Relaxed structures: Fm-3m TiN(100) on Cmcm CaPtO3(010)

5 cells of TiN(100) on 2 of CaPtO3(010), with [011] along [100]; the film is strained by +5.0% and −1.7% in the plane and −0.5% along its normal. The learned potential PET-MAD placed the film on the substrate, for up to three pairs of terminations. DFT then relaxed up to 6 Å on each side of the interface, with the rest of the substrate held and the rest of the film rigid, and the same atoms of each slab alone.

The interface (20 Ca, 30 N, 60 O, 20 Pt and 30 Ti atoms), relaxed in r2SCAN+rVV10:
160
Lattice="3.142 0 0 0 14.7138 0 0 0 53.76" pbc="T T F"
O 0.002 3.959 7.225
O 0.002 11.316 7.225
Pt 1.571 3.803 8.375
Pt 1.571 11.16 8.375
O 1.573 5.507 9.327
O 1.573 12.864 9.327
O 0.001 3.208 9.65
O 0.001 10.565 9.65
Ca 1.569 2.01 10.89
Ca 0.002 5.407 10.858
Ca 1.569 9.367 10.89
Ca 0.002 12.764 10.858
O 1.572 7.066 11.971
O 1.572 14.423 11.971
O 1.573 4.036 12.082
O 1.573 11.393 12.082
O 3.139 1.845 12.489
O 3.139 9.202 12.489
Pt 0 0.005 13.284
Pt 0.001 3.682 13.33
Pt 0 7.362 13.284
Pt 0.001 11.039 13.33
O 0 5.518 14.118
O 0 12.875 14.118
O 1.571 0.347 14.571
O 1.571 3.331 14.571
O 1.571 7.704 14.571
O 1.571 10.688 14.571
Ca 0 1.839 15.75
Ca 1.571 5.518 15.774
Ca 0 9.196 15.75
Ca 1.571 12.875 15.774
O 0 4.026 16.954
O 0 7.009 16.954
O 0 11.383 16.954
O 0 14.366 16.954
O 1.571 1.839 17.407
O 1.571 9.196 17.407
Pt 1.571 0 18.224
Pt 1.571 3.679 18.224
Pt 1.571 7.357 18.224
Pt 1.571 11.035 18.224
O 1.571 5.518 19.042
O 1.571 12.875 19.042
O 0 0.347 19.495
O 0 3.331 19.495
O 0 7.704 19.495
O 0 10.688 19.495
Ca 1.571 1.839 20.675
Ca 0 5.518 20.698
Ca 1.571 9.196 20.675
Ca 0 12.875 20.698
O 1.571 4.026 21.878
O 1.571 7.009 21.878
O 1.571 11.383 21.878
O 1.571 14.366 21.878
O 0 1.839 22.331
O 0 9.196 22.331
Pt 0 0 23.149
Pt 0 3.679 23.149
Pt 0 7.357 23.149
Pt 0 11.035 23.149
O 0 5.518 23.967
O 0 12.875 23.967
O 1.571 0.347 24.42
O 1.571 3.331 24.42
O 1.571 7.704 24.42
O 1.571 10.688 24.42
Ca 0 1.839 25.599
Ca 1.571 5.518 25.623
Ca 0 9.196 25.599
Ca 1.571 12.875 25.623
O 0 4.026 26.802
O 0 7.009 26.802
O 0 11.383 26.802
O 0 14.366 26.802
O 1.571 1.839 27.256
O 1.571 9.196 27.256
Pt 1.571 0.011 28.05
Pt 1.571 3.679 28.099
Pt 1.571 7.362 28.058
Pt 1.571 11.034 28.064
O 1.571 12.875 28.841
O 1.571 5.524 28.901
O 0 0.346 29.299
O 0 7.71 29.308
O 0 10.72 29.349
O 0 3.377 29.409
Ca 0 12.912 30.42
Ca 0 5.675 30.503
Ca 1.57 9.157 30.564
Ca 1.57 1.73 30.65
O 1.571 14.174 31.577
O 1.571 6.908 31.747
O 3.141 9.478 32.017
O 3.141 1.825 32.161
Pt 3.142 14.501 32.842
Pt 3.142 7.554 32.928
O 1.571 8.138 34.045
O 1.571 14.589 34.067
Ti 1.57 8.526 35.898
Ti 1.57 14.433 35.942
N 3.141 4.114 35.999
N 3.141 10.007 36.011
N 3.142 12.926 36.032
N 3.141 1.205 36.078
Ti 1.57 2.655 36.118
Ti 1.571 5.576 36.111
N 3.141 7.027 36.084
Ti 1.57 11.469 36.12
Ti 3.142 1.13 38.126
N 1.57 2.643 38.082
Ti 3.141 4.12 38.133
N 1.57 5.585 38.081
Ti 3.142 7.093 38.119
N 1.57 8.529 38.069
Ti 3.141 9.952 38.115
N 1.57 11.467 38.072
Ti 3.141 12.982 38.121
N 1.57 14.411 38.087
N 3.142 1.169 40.231
Ti 1.571 2.655 40.188
N 3.142 4.114 40.23
Ti 1.571 5.572 40.192
N 3.142 7.059 40.228
Ti 1.57 8.54 40.202
N 3.142 9.997 40.22
Ti 1.571 11.464 40.181
N 3.142 12.941 40.224
Ti 1.57 14.403 40.206
Ti 3.14 1.17 42.311
N 1.573 2.641 42.287
Ti 3.14 4.113 42.311
N 1.573 5.584 42.287
Ti 3.14 7.056 42.311
N 1.573 8.527 42.287
Ti 3.14 9.999 42.311
N 1.573 11.469 42.287
Ti 3.14 12.941 42.311
N 1.573 14.412 42.287
N 0.002 1.169 44.402
Ti 1.571 2.64 44.383
N 0.002 4.112 44.402
Ti 1.571 5.583 44.383
N 0.002 7.055 44.402
Ti 1.571 8.526 44.383
N 0.002 9.998 44.402
Ti 1.571 11.469 44.383
N 0.002 12.94 44.402
Ti 1.571 14.411 44.383
Ti 0.002 1.169 46.366
Ti 0.002 4.111 46.366
Ti 0.002 7.054 46.366
Ti 0.002 9.997 46.366
Ti 0.002 12.94 46.366
N 1.575 2.641 46.528
N 1.575 5.584 46.528
N 1.575 8.527 46.528
N 1.575 11.47 46.528
N 1.575 14.412 46.528

The slab of Cmcm CaPtO3(010) alone (20 Ca, 60 O and 20 Pt atoms), relaxed in r2SCAN+rVV10:
100
Lattice="3.142 0 0 0 14.7138 0 0 0 40.32" pbc="T T F"
O 0.002 3.959 6.699
O 0.002 11.316 6.699
Pt 1.571 3.803 7.849
Pt 1.571 11.16 7.849
O 1.573 5.507 8.802
O 1.573 12.864 8.802
O 0.001 3.208 9.125
O 0.001 10.565 9.125
Ca 0.002 5.407 10.333
Ca 0.002 12.764 10.333
Ca 1.569 2.01 10.365
Ca 1.569 9.367 10.365
O 1.572 7.066 11.445
O 1.572 14.423 11.445
O 1.573 4.036 11.557
O 1.573 11.393 11.557
O 3.139 1.845 11.964
O 3.139 9.202 11.964
Pt 0 0.005 12.759
Pt 0.001 3.682 12.805
Pt 0 7.362 12.759
Pt 0.001 11.039 12.805
O 0 5.518 13.592
O 0 12.875 13.592
O 1.571 0.347 14.045
O 1.571 3.331 14.045
O 1.571 7.704 14.045
O 1.571 10.688 14.045
Ca 0 1.839 15.225
Ca 1.571 5.518 15.248
Ca 0 9.196 15.225
Ca 1.571 12.875 15.248
O 0 4.026 16.428
O 0 7.009 16.428
O 0 11.383 16.428
O 0 14.366 16.428
O 1.571 1.839 16.881
O 1.571 9.196 16.881
Pt 1.571 0 17.699
Pt 1.571 3.679 17.699
Pt 1.571 7.357 17.699
Pt 1.571 11.035 17.699
O 1.571 5.518 18.517
O 1.571 12.875 18.517
O 0 0.347 18.97
O 0 3.331 18.97
O 0 7.704 18.97
O 0 10.688 18.97
Ca 1.571 1.839 20.149
Ca 1.571 9.196 20.149
Ca 0 5.518 20.173
Ca 0 12.875 20.173
O 1.571 4.026 21.352
O 1.571 7.009 21.352
O 1.571 11.383 21.352
O 1.571 14.366 21.352
O 0 1.839 21.806
O 0 9.196 21.806
Pt 0 0 22.623
Pt 0 3.679 22.623
Pt 0 7.357 22.623
Pt 0 11.035 22.623
O 0 5.518 23.441
O 0 12.875 23.441
O 1.571 0.347 23.894
O 1.571 3.331 23.894
O 1.571 7.704 23.894
O 1.571 10.688 23.894
Ca 0 1.839 25.074
Ca 1.571 5.518 25.097
Ca 0 9.196 25.074
Ca 1.571 12.875 25.097
O 0 4.026 26.277
O 0 7.009 26.277
O 0 11.383 26.277
O 0 14.366 26.277
O 1.571 1.839 26.73
O 1.571 9.196 26.73
Pt 1.571 0.003 27.518
Pt 1.571 7.36 27.518
Pt 1.571 3.687 27.565
Pt 1.571 11.044 27.565
O 1.571 5.525 28.357
O 1.571 12.882 28.357
O 0 0.36 28.755
O 0 7.717 28.755
O 0 3.382 28.871
O 0 10.739 28.871
Ca 1.572 1.729 30.009
Ca 3.141 5.708 29.986
Ca 1.572 9.086 30.008
Ca 3.141 13.065 29.986
O 1.569 6.893 31.163
O 1.569 14.25 31.163
O 0.002 1.778 31.499
O 0.002 9.135 31.499
Pt 3.139 0.091 32.465
Pt 3.139 7.448 32.465
O 1.569 0.298 33.619
O 1.569 7.655 33.619

The strained slab of Fm-3m TiN(100) alone (30 N and 30 Ti atoms), relaxed in r2SCAN+rVV10:
60
Lattice="3.142 0 0 0 14.7138 0 0 0 24" pbc="T T F"
N 0 1.174 6.73
N 0 4.117 6.73
N 0 7.06 6.731
N 0 10.003 6.73
N 0 12.945 6.731
Ti 1.571 2.645 6.889
Ti 1.571 5.588 6.888
Ti 1.571 8.531 6.889
Ti 1.57 11.473 6.888
Ti 1.571 14.417 6.888
N 1.571 2.646 8.848
N 1.571 5.588 8.848
N 1.571 8.531 8.848
N 1.571 11.474 8.848
N 1.571 14.417 8.848
Ti 0 1.174 8.884
Ti 0 4.117 8.884
Ti 0 7.06 8.884
Ti 0 10.003 8.884
Ti 0 12.945 8.884
Ti 1.571 2.646 10.938
Ti 1.571 5.589 10.938
Ti 1.571 8.531 10.938
Ti 1.571 11.474 10.938
Ti 1.571 14.417 10.938
N 0.001 1.174 10.981
N 0 4.117 10.981
N 0.001 7.06 10.981
N 0 10.003 10.981
N 0 12.945 10.981
N 1.573 2.646 13.038
N 1.573 5.588 13.038
N 1.573 8.531 13.038
N 1.573 11.474 13.038
N 1.573 14.417 13.038
Ti 3.14 1.175 13.062
Ti 3.14 4.118 13.062
Ti 3.14 7.061 13.062
Ti 3.14 10.003 13.062
Ti 3.14 12.946 13.062
Ti 1.571 2.645 15.134
Ti 1.571 5.588 15.134
Ti 1.571 8.531 15.134
Ti 1.571 11.473 15.134
Ti 1.571 14.416 15.134
N 0.002 1.174 15.152
N 0.002 4.117 15.152
N 0.002 7.06 15.152
N 0.002 10.002 15.152
N 0.002 12.945 15.152
Ti 0.002 1.173 17.117
Ti 0.002 4.116 17.117
Ti 0.002 7.059 17.117
Ti 0.002 10.002 17.117
Ti 0.002 12.944 17.117
N 1.575 2.646 17.279
N 1.575 5.589 17.279
N 1.575 8.532 17.279
N 1.575 11.474 17.279
N 1.575 14.417 17.279

The interface (20 Ca, 30 N, 60 O, 20 Pt and 30 Ti atoms), relaxed in r2SCAN+rVV10:
160
Lattice="3.142 0 0 0 14.7138 0 0 0 50.4" pbc="T T F"
Ca 0.004 5.521 7.239
Ca 0.004 12.878 7.239
O 1.571 4.031 7.865
O 1.572 7.006 7.863
O 1.571 11.388 7.865
O 1.572 14.363 7.863
O 3.133 1.842 8.294
O 3.133 9.198 8.294
Pt 0.001 0.095 9.133
Pt 0.001 3.587 9.135
Pt 0.001 7.452 9.133
Pt 0.001 10.944 9.135
O 0.001 5.519 9.885
O 0.001 12.876 9.885
O 1.571 0.392 10.385
O 1.571 3.287 10.385
O 1.571 7.748 10.385
O 1.571 10.644 10.385
Ca 0 1.839 11.627
Ca 1.573 5.517 11.553
Ca 0 9.196 11.627
Ca 1.573 12.874 11.553
O 0 4.026 12.78
O 0 7.009 12.78
O 0 11.383 12.78
O 0 14.366 12.78
O 1.571 1.839 13.233
O 1.571 9.196 13.233
Pt 1.571 0 14.051
Pt 1.571 3.679 14.051
Pt 1.571 7.357 14.051
Pt 1.571 11.035 14.051
O 1.571 5.518 14.868
O 1.571 12.875 14.868
O 0 0.347 15.321
O 0 3.331 15.321
O 0 7.704 15.321
O 0 10.688 15.321
Ca 1.571 1.839 16.501
Ca 0 5.518 16.525
Ca 1.571 9.196 16.501
Ca 0 12.875 16.525
O 1.571 4.026 17.704
O 1.571 7.009 17.704
O 1.571 11.383 17.704
O 1.571 14.366 17.704
O 0 1.839 18.157
O 0 9.196 18.157
Pt 0 0 18.975
Pt 0 3.679 18.975
Pt 0 7.357 18.975
Pt 0 11.035 18.975
O 0 5.518 19.793
O 0 12.875 19.793
O 1.571 0.347 20.246
O 1.571 3.331 20.246
O 1.571 7.704 20.246
O 1.571 10.688 20.246
Ca 0 1.839 21.426
Ca 1.571 5.518 21.449
Ca 0 9.196 21.426
Ca 1.571 12.875 21.449
O 0 4.026 22.629
O 0 7.009 22.629
O 0 11.383 22.629
O 0 14.366 22.629
O 1.571 1.839 23.082
O 1.571 9.196 23.082
Pt 1.571 0 23.9
Pt 1.571 3.679 23.9
Pt 1.571 7.357 23.9
Pt 1.571 11.035 23.9
O 1.571 5.518 24.717
O 1.571 12.875 24.717
O 0 0.347 25.17
O 0 3.331 25.17
O 0 7.704 25.17
O 0 10.688 25.17
Ca 0 5.522 26.318
Ca 0 12.871 26.318
Ca 1.571 1.839 26.353
Ca 1.571 9.196 26.462
O 1.571 4.082 27.49
O 1.571 14.311 27.49
O 1.571 6.94 27.599
O 1.571 11.453 27.599
O 3.142 1.84 27.973
O 0 9.197 28.123
Pt 3.142 3.772 28.744
Pt 3.141 14.621 28.744
Pt 3.142 7.173 28.871
Pt 3.142 11.22 28.871
O 3.141 5.446 29.704
O 3.14 12.948 29.705
O 1.57 0.314 29.996
O 1.57 3.366 29.996
O 1.57 7.58 30.234
O 1.57 10.813 30.234
Ca 3.141 9.196 30.476
Ca 3.141 1.84 30.588
N 3.141 0.434 32.715
N 3.141 3.245 32.715
Ti 1.57 4.736 32.719
N 3.141 6.207 32.672
Ti 1.57 7.585 32.71
N 3.141 9.197 32.712
Ti 1.57 10.809 32.709
N 3.141 12.187 32.672
Ti 1.57 13.658 32.719
Ti 1.57 1.84 33.017
N 1.57 4.782 34.744
N 1.57 7.714 34.737
Ti 3.141 9.198 34.735
N 1.57 10.679 34.737
N 1.57 13.611 34.745
Ti 3.141 6.25 34.78
Ti 3.141 12.142 34.78
Ti 3.141 0.345 34.856
N 1.57 1.84 34.9
Ti 3.141 3.335 34.856
N 3.142 0.36 36.932
Ti 1.571 1.84 36.915
N 3.141 3.319 36.932
Ti 1.57 4.798 36.869
N 3.141 6.259 36.895
Ti 1.57 7.723 36.855
N 3.141 9.197 36.886
Ti 1.57 10.67 36.855
N 3.141 12.135 36.895
Ti 1.57 13.596 36.869
Ti 3.14 0.369 38.992
N 1.572 1.84 38.968
Ti 3.14 3.312 38.992
N 1.572 4.782 38.968
Ti 3.14 6.254 38.992
N 1.572 7.725 38.968
Ti 3.14 9.197 38.992
N 1.572 10.668 38.968
Ti 3.14 12.14 38.992
N 1.572 13.611 38.968
N 0.002 0.368 41.083
Ti 1.571 1.839 41.064
N 0.002 3.311 41.083
Ti 1.571 4.782 41.064
N 0.002 6.253 41.083
Ti 1.571 7.724 41.064
N 0.002 9.196 41.083
Ti 1.571 10.667 41.064
N 0.002 12.139 41.083
Ti 1.571 13.61 41.064
Ti 0.002 0.367 43.047
Ti 0.002 3.31 43.047
Ti 0.002 6.253 43.047
Ti 0.002 9.195 43.047
Ti 0.002 12.138 43.047
N 1.575 1.84 43.209
N 1.575 4.783 43.209
N 1.575 7.725 43.209
N 1.575 10.668 43.209
N 1.575 13.611 43.209

The slab of Cmcm CaPtO3(010) alone (20 Ca, 60 O and 20 Pt atoms), relaxed in r2SCAN+rVV10:
100
Lattice="3.142 0 0 0 14.7138 0 0 0 38.4" pbc="T T F"
Ca 0.004 5.521 7.463
Ca 0.004 12.878 7.463
O 1.571 4.031 8.09
O 1.572 7.006 8.087
O 1.571 11.388 8.09
O 1.572 14.363 8.087
O 3.133 1.842 8.518
O 3.133 9.198 8.518
Pt 0.001 0.095 9.357
Pt 0.001 3.587 9.359
Pt 0.001 7.452 9.357
Pt 0.001 10.944 9.359
O 0.001 5.519 10.109
O 0.001 12.876 10.109
O 1.571 0.392 10.61
O 1.571 3.287 10.61
O 1.571 7.748 10.61
O 1.571 10.644 10.61
Ca 1.573 5.517 11.778
Ca 1.573 12.874 11.778
Ca 0 1.839 11.852
Ca 0 9.196 11.852
O 0 4.026 13.005
O 0 7.009 13.005
O 0 11.383 13.005
O 0 14.366 13.005
O 1.571 1.839 13.458
O 1.571 9.196 13.458
Pt 1.571 0 14.275
Pt 1.571 3.679 14.275
Pt 1.571 7.357 14.275
Pt 1.571 11.035 14.275
O 1.571 5.518 15.093
O 1.571 12.875 15.093
O 0 0.347 15.546
O 0 3.331 15.546
O 0 7.704 15.546
O 0 10.688 15.546
Ca 1.571 1.839 16.726
Ca 0 5.518 16.749
Ca 1.571 9.196 16.726
Ca 0 12.875 16.749
O 1.571 4.026 17.929
O 1.571 7.009 17.929
O 1.571 11.383 17.929
O 1.571 14.366 17.929
O 0 1.839 18.382
O 0 9.196 18.382
Pt 0 0 19.2
Pt 0 3.679 19.2
Pt 0 7.357 19.2
Pt 0 11.035 19.2
O 0 5.518 20.017
O 0 12.875 20.017
O 1.571 0.347 20.471
O 1.571 3.331 20.471
O 1.571 7.704 20.471
O 1.571 10.688 20.471
Ca 0 1.839 21.65
Ca 1.571 5.518 21.674
Ca 0 9.196 21.65
Ca 1.571 12.875 21.674
O 0 4.026 22.853
O 0 7.009 22.853
O 0 11.383 22.853
O 0 14.366 22.853
O 1.571 1.839 23.306
O 1.571 9.196 23.306
Pt 1.571 0 24.124
Pt 1.571 3.679 24.124
Pt 1.571 7.357 24.124
Pt 1.571 11.035 24.124
O 1.571 5.518 24.942
O 1.571 12.875 24.942
O 0 0.347 25.395
O 0 3.331 25.395
O 0 7.704 25.395
O 0 10.688 25.395
Ca 1.571 1.839 26.632
Ca 0 5.518 26.55
Ca 1.571 9.196 26.632
Ca 0 12.875 26.55
O 1.57 4.083 27.775
O 1.57 6.952 27.775
O 1.57 11.44 27.775
O 1.57 14.309 27.775
O 0 1.839 28.279
O 0 9.197 28.279
Pt 3.141 3.788 29.03
Pt 3.141 7.248 29.029
Pt 3.141 11.145 29.029
Pt 3.141 14.605 29.029
O 3.138 5.518 29.899
O 3.138 12.875 29.899
O 1.57 0.346 30.3
O 1.57 3.333 30.299
O 1.57 7.703 30.299
O 1.57 10.69 30.299
Ca 3.141 1.839 30.887
Ca 3.141 9.197 30.887

The interface (20 Ca, 30 N, 60 O, 20 Pt and 30 Ti atoms), relaxed in r2SCAN+rVV10:
160
Lattice="3.142 0 0 0 14.7138 0 0 0 50.4" pbc="T T F"
Ca 1.565 1.84 6.774
Ca 1.565 9.197 6.774
O 1.573 3.954 7.604
O 1.572 7.08 7.605
O 1.573 11.311 7.604
O 1.572 14.437 7.605
O 3.137 1.839 8.163
O 3.137 9.195 8.163
Pt 0.003 3.727 8.882
Pt 0.001 7.309 8.882
Pt 0.003 11.084 8.882
Pt 0.001 14.666 8.882
O 0 5.518 9.69
O 0 12.875 9.69
O 1.572 0.293 10.167
O 1.573 3.386 10.166
O 1.572 7.649 10.167
O 1.573 10.743 10.166
Ca 0 1.838 11.326
Ca 0 9.195 11.326
Ca 1.572 5.518 11.366
Ca 1.572 12.875 11.366
O 0 4.026 12.542
O 0 7.009 12.542
O 0 11.383 12.542
O 0 14.366 12.542
O 1.571 1.839 12.995
O 1.571 9.196 12.995
Pt 1.571 0 13.813
Pt 1.571 3.679 13.813
Pt 1.571 7.357 13.813
Pt 1.571 11.035 13.813
O 1.571 5.518 14.631
O 1.571 12.875 14.631
O 0 0.347 15.084
O 0 3.331 15.084
O 0 7.704 15.084
O 0 10.688 15.084
Ca 1.571 1.839 16.263
Ca 0 5.518 16.287
Ca 1.571 9.196 16.263
Ca 0 12.875 16.287
O 1.571 4.026 17.466
O 1.571 7.009 17.466
O 1.571 11.383 17.466
O 1.571 14.366 17.466
O 0 1.839 17.92
O 0 9.196 17.92
Pt 0 0 18.737
Pt 0 3.679 18.737
Pt 0 7.357 18.737
Pt 0 11.035 18.737
O 0 5.518 19.555
O 0 12.875 19.555
O 1.571 0.347 20.008
O 1.571 3.331 20.008
O 1.571 7.704 20.008
O 1.571 10.688 20.008
Ca 0 1.839 21.188
Ca 1.571 5.518 21.211
Ca 0 9.196 21.188
Ca 1.571 12.875 21.211
O 0 4.026 22.391
O 0 7.009 22.391
O 0 11.383 22.391
O 0 14.366 22.391
O 1.571 1.839 22.844
O 1.571 9.196 22.844
Pt 1.571 0 23.662
Pt 1.571 3.679 23.662
Pt 1.571 7.357 23.662
Pt 1.571 11.035 23.662
O 1.571 5.518 24.48
O 1.571 12.875 24.48
O 0 0.347 24.933
O 0 3.331 24.933
O 0 7.704 24.933
O 0 10.688 24.933
Ca 1.573 1.83 26.091
Ca 3.139 5.517 26.139
Ca 1.573 9.204 26.09
Ca 3.133 12.874 26.148
O 1.564 3.964 27.268
O 1.564 7.069 27.266
O 1.54 11.343 27.297
O 1.54 14.405 27.299
O 0.01 1.824 27.762
O 0.01 9.209 27.761
Pt 3.13 3.621 28.544
Pt 3.129 7.412 28.543
Pt 3.102 0.043 28.578
Pt 3.102 10.99 28.576
O 3.041 5.517 29.197
O 2.97 12.873 29.274
O 1.541 0.305 29.85
O 1.571 3.369 29.82
O 1.57 7.663 29.818
O 1.541 10.726 29.846
Ca 1.435 5.515 30.598
Ca 1.349 12.872 30.681
N 0.818 5.483 33.023
N 0.823 2.521 33.115
N 0.824 8.441 33.117
N 0.844 11.411 33.084
N 0.843 14.265 33.08
Ti 2.38 1.048 33.184
Ti 2.405 3.938 33.244
Ti 2.381 9.915 33.185
Ti 2.409 7.027 33.252
Ti 2.454 12.836 33.368
N 2.4 1.063 35.185
Ti 0.823 2.523 35.234
N 2.397 4.002 35.203
Ti 0.827 5.48 35.208
N 2.398 6.96 35.207
Ti 0.824 8.441 35.237
N 2.401 9.899 35.187
Ti 0.838 11.353 35.261
N 2.412 12.838 35.281
Ti 0.838 14.322 35.258
Ti 2.398 1.07 37.299
N 0.828 2.539 37.336
Ti 2.399 4.009 37.289
N 0.829 5.481 37.327
Ti 2.399 6.953 37.291
N 0.828 8.424 37.337
Ti 2.398 9.892 37.3
N 0.831 11.364 37.349
Ti 2.406 12.838 37.323
N 0.831 14.312 37.348
N 2.402 1.067 39.399
Ti 0.828 2.539 39.423
N 2.402 4.009 39.399
Ti 0.828 5.482 39.423
N 2.402 6.952 39.399
Ti 0.828 8.424 39.423
N 2.402 9.895 39.399
Ti 0.828 11.367 39.423
N 2.402 12.838 39.399
Ti 0.828 14.31 39.423
Ti 2.4 1.066 41.495
N 0.831 2.538 41.514
Ti 2.4 4.009 41.495
N 0.831 5.48 41.514
Ti 2.4 6.952 41.495
N 0.831 8.423 41.514
Ti 2.4 9.894 41.495
N 0.831 11.366 41.514
Ti 2.4 12.837 41.495
N 0.831 14.309 41.514
Ti 0.831 2.537 43.478
Ti 0.831 5.48 43.478
Ti 0.831 8.422 43.478
Ti 0.831 11.365 43.478
Ti 0.831 14.308 43.478
N 2.405 1.067 43.64
N 2.405 4.01 43.64
N 2.405 6.953 43.64
N 2.405 9.895 43.64
N 2.405 12.838 43.64

The slab of Cmcm CaPtO3(010) alone (20 Ca, 60 O and 20 Pt atoms), relaxed in r2SCAN+rVV10:
100
Lattice="3.142 0 0 0 14.7138 0 0 0 38.4" pbc="T T F"
Ca 1.565 1.84 7.236
Ca 1.565 9.197 7.236
O 1.573 3.954 8.065
O 1.572 7.08 8.067
O 1.573 11.311 8.065
O 1.572 14.437 8.067
O 3.137 1.839 8.624
O 3.137 9.195 8.624
Pt 0.003 3.727 9.344
Pt 0.001 7.309 9.344
Pt 0.003 11.084 9.344
Pt 0.001 14.666 9.344
O 0 5.518 10.152
O 0 12.875 10.152
O 1.572 0.293 10.629
O 1.573 3.386 10.627
O 1.572 7.649 10.629
O 1.573 10.743 10.627
Ca 0 1.838 11.787
Ca 1.572 5.518 11.828
Ca 0 9.195 11.787
Ca 1.572 12.875 11.828
O 0 4.026 13.004
O 0 7.009 13.004
O 0 11.383 13.004
O 0 14.366 13.004
O 1.571 1.839 13.457
O 1.571 9.196 13.457
Pt 1.571 0 14.274
Pt 1.571 3.679 14.274
Pt 1.571 7.357 14.274
Pt 1.571 11.035 14.274
O 1.571 5.518 15.092
O 1.571 12.875 15.092
O 0 0.347 15.545
O 0 3.331 15.545
O 0 7.704 15.545
O 0 10.688 15.545
Ca 1.571 1.839 16.725
Ca 0 5.518 16.748
Ca 1.571 9.196 16.725
Ca 0 12.875 16.748
O 1.571 4.026 17.928
O 1.571 7.009 17.928
O 1.571 11.383 17.928
O 1.571 14.366 17.928
O 0 1.839 18.381
O 0 9.196 18.381
Pt 0 0 19.199
Pt 0 3.679 19.199
Pt 0 7.357 19.199
Pt 0 11.035 19.199
O 0 5.518 20.017
O 0 12.875 20.017
O 1.571 0.347 20.47
O 1.571 3.331 20.47
O 1.571 7.704 20.47
O 1.571 10.688 20.47
Ca 0 1.839 21.649
Ca 0 9.196 21.649
Ca 1.571 5.518 21.673
Ca 1.571 12.875 21.673
O 0 4.026 22.852
O 0 7.009 22.852
O 0 11.383 22.852
O 0 14.366 22.852
O 1.571 1.839 23.305
O 1.571 9.196 23.305
Pt 1.571 0 24.123
Pt 1.571 3.679 24.123
Pt 1.571 7.357 24.123
Pt 1.571 11.035 24.123
O 1.571 5.518 24.941
O 1.571 12.875 24.941
O 0 0.347 25.394
O 0 3.331 25.394
O 0 7.704 25.394
O 0 10.688 25.394
Ca 1.571 1.839 26.555
Ca 0 5.518 26.601
Ca 1.571 9.196 26.555
Ca 0 12.875 26.601
O 1.57 3.975 27.761
O 1.57 7.06 27.762
O 1.57 11.332 27.761
O 1.57 14.417 27.762
O 3.142 1.839 28.23
O 3.142 9.196 28.231
Pt 3.141 0.048 29.041
Pt 3.141 3.63 29.04
Pt 3.141 7.405 29.041
Pt 3.141 10.987 29.04
O 0 5.518 29.752
O 0 12.875 29.751
O 1.57 0.285 30.32
O 1.57 3.393 30.319
O 1.57 7.642 30.32
O 1.57 10.75 30.32
Ca 1.571 5.517 31.125
Ca 1.571 12.874 31.125
